Relaxed structures from a DFT study of the gas-phase reaction Hf(CH3O)3Cp + B(OH)(OSiH3)2 → Hf(OB(OSiH3)2)(CH3O)3 + CpH; second reactant: a molecular model of boron's hydroxyl, surface modeled: silica

They can include metastable forms and fragments. Learned potentials proposed many of the starting structures.

A free molecule (1 B, 3 C, 15 H, 1 Hf, 6 O and 2 Si atoms, singlet), relaxed in ωB97X-D3(BJ):
28
pbc="F F F"
Hf 0.041 -0.444 0.7
C -2.687 -2.322 0.9
H -2.427 -3.392 0.978
H -3.31 -2.052 1.771
H -3.289 -2.178 -0.015
O -1.535 -1.536 0.855
C 2.748 -2.358 0.596
H 3.316 -2.238 -0.342
H 2.46 -3.42 0.692
H 3.413 -2.102 1.439
O 1.618 -1.538 0.592
C 0.277 1.715 3.209
H 0.325 2.741 2.806
H 1.191 1.532 3.801
H -0.593 1.649 3.886
O 0.167 0.787 2.172
O -0.112 0.607 -0.962
B -0.117 1.316 -2.122
O -0.75 0.823 -3.236
Si -1.561 -0.618 -3.246
H -0.666 -1.736 -2.844
H -2.722 -0.578 -2.318
H -2.04 -0.841 -4.63
O 0.508 2.536 -2.197
Si 1.262 3.243 -0.907
H 2.301 2.343 -0.338
H 0.282 3.575 0.16
H 1.9 4.486 -1.399

The reactants' complex (1 B, 8 C, 21 H, 1 Hf, 6 O and 2 Si atoms, singlet), relaxed in ωB97X-D3(BJ):
39
pbc="F F F"
Hf 0.451 0.728 -0.731
C 0.421 0.167 2.542
H 0.808 -0.717 3.072
H -0.486 0.528 3.054
H 1.184 0.956 2.53
O 0.114 -0.179 1.203
C 2.686 2.744 0.534
H 2.962 2.638 1.6
H 3.62 2.83 -0.049
H 2.126 3.693 0.424
O 1.933 1.657 0.104
C 1.317 -0.979 -3.283
H 0.855 -1.934 -2.973
H 2.323 -1.201 -3.681
H 0.712 -0.555 -4.107
O 1.401 -0.091 -2.211
C -0.278 3.002 -1.442
H 0.497 3.761 -1.547
C -0.721 2.12 -2.459
H -0.338 2.076 -3.479
C -1.713 1.277 -1.902
H -2.244 0.484 -2.429
C -1.895 1.645 -0.541
H -2.557 1.152 0.171
C -1.013 2.713 -0.26
H -0.889 3.206 0.706
O -0.622 -1.274 -0.597
H -1.426 -1.54 -1.05
B -0.739 -1.398 0.908
O -2.083 -1.229 1.347
Si -2.826 -2.187 2.452
H -4.177 -1.608 2.676
H -2.988 -3.585 1.97
H -2.099 -2.204 3.75
O -0.129 -2.588 1.411
Si 1.149 -3.345 0.724
H 2.165 -2.36 0.257
H 1.764 -4.23 1.746
H 0.735 -4.176 -0.439
